Relaxed structures: P-3m1 PtSe2(0001) on P63mc ZnS(10-10) [4H polytype]

4 cells of PtSe2(0001) on 1 of ZnS(10-10), with [11-20] along [1-210]; the film is strained by +1.8% and −3.9% in the plane and +2.0% along its normal. The learned potential PET-MAD placed the film on the substrate, for up to three pairs of terminations. DFT then relaxed up to 6 Å on each side of the interface, with the rest of the substrate held and the rest of the film rigid, and the same atoms of each slab alone.

The interface (12 Pt, 24 S, 24 Se and 24 Zn atoms), relaxed in r2SCAN+rVV10:
84
Lattice="3.7959 0 0 0 12.425 0 0 0 48" pbc="T T F"
S 3.791 0.62 6.945
Zn 3.795 2.664 7.625
Zn 1.893 12.233 8.005
S 1.896 9.954 8.076
S 1.896 3.836 8.171
Zn 1.893 6.008 8.75
Zn 3.795 9.543 9.22
S 3.792 7.029 9.328
S 1.897 0.694 10.322
Zn 1.897 2.979 10.455
S 3.795 3.869 11.465
Zn 0 6.196 11.537
S 3.795 10.081 11.499
Zn 3.795 12.41 11.474
S 1.898 6.989 12.579
Zn 1.898 9.319 12.579
S 0 0.776 13.675
Zn 0 3.107 13.675
S 1.898 3.886 14.771
Zn 1.898 6.209 14.771
S 1.898 10.098 14.771
Zn 1.898 12.422 14.771
S 0 6.989 15.866
Zn 0 9.319 15.866
S 1.898 0.776 16.962
Zn 1.898 3.107 16.962
S 0 3.886 18.058
Zn 0 6.209 18.058
S 0 10.098 18.058
Zn 0 12.422 18.058
S 1.898 6.989 19.154
Zn 1.898 9.319 19.154
S 0 0.776 20.249
Zn 0 3.107 20.249
S 1.898 3.857 21.346
Zn 1.898 6.174 21.319
S 1.898 10.117 21.336
Zn 1.898 0.019 21.364
S 0 6.971 22.369
Zn 0.001 9.279 22.363
S 1.899 0.788 23.606
Zn 1.899 3.192 23.6
Zn 0.001 6.025 24.519
Zn 0.001 0.003 24.594
S 0.001 10.115 24.584
S 0.001 3.754 24.722
Zn 1.899 9.066 25.348
S 1.899 6.848 25.543
Se 0.001 0.766 27.333
Se 1.899 4.09 27.522
Se 1.899 10.05 27.773
Se 0.001 7.196 27.943
Pt 1.899 1.852 28.648
Pt 0.001 11.179 28.915
Pt 0.001 4.962 28.97
Pt 1.899 8.085 29.291
Se 0.001 2.748 30.019
Se 1.899 12.259 30.128
Se 1.899 5.871 30.406
Se 0.001 9.23 30.519
Se 0 0.715 33.123
Se 1.898 3.821 33.123
Se 0 6.928 33.123
Se 1.898 10.034 33.123
Pt 1.898 1.715 34.453
Pt 0 4.821 34.453
Pt 1.898 7.928 34.453
Pt 0 11.034 34.453
Se 0.001 2.716 35.782
Se 1.899 5.822 35.782
Se 0.001 8.929 35.782
Se 1.899 12.035 35.782
Se 0.002 0.551 38.518
Se 1.9 3.658 38.518
Se 0.002 6.764 38.518
Se 1.9 9.87 38.518
Pt 1.9 1.546 39.831
Pt 0.002 4.652 39.831
Pt 1.9 7.759 39.831
Pt 0.002 10.865 39.831
Se 0.002 2.544 41.168
Se 1.9 5.65 41.168
Se 0.002 8.757 41.168
Se 1.9 11.863 41.168

The strained slab of P-3m1 PtSe2(0001) alone (12 Pt and 24 Se atoms), relaxed in r2SCAN+rVV10:
36
Lattice="3.7959 0 0 0 12.425 0 0 0 26.88" pbc="T T F"
Se 0.005 0.887 6.731
Se 1.903 3.993 6.731
Se 0.005 7.1 6.731
Se 1.903 10.205 6.731
Pt 1.903 1.883 8.064
Pt 0.005 4.99 8.065
Pt 1.903 8.097 8.065
Pt 0.004 11.203 8.065
Se 0.004 2.878 9.377
Se 1.901 5.984 9.378
Se 0.004 9.09 9.378
Se 1.902 12.196 9.377
Se 0.004 0.704 12.104
Se 1.901 3.81 12.104
Se 0.004 6.916 12.104
Se 1.901 10.023 12.104
Pt 1.901 1.704 13.434
Pt 0.003 4.81 13.434
Pt 1.901 7.916 13.434
Pt 0.003 11.023 13.434
Se 0.004 2.705 14.764
Se 1.902 5.811 14.764
Se 0.004 8.917 14.764
Se 1.902 12.024 14.764
Se 0.005 0.54 17.499
Se 1.903 3.646 17.499
Se 0.005 6.752 17.499
Se 1.903 9.859 17.499
Pt 1.903 1.535 18.813
Pt 0.005 4.641 18.813
Pt 1.903 7.747 18.813
Pt 0.005 10.854 18.813
Se 0.005 2.533 20.149
Se 1.903 5.639 20.149
Se 0.005 8.745 20.149
Se 1.903 11.851 20.149
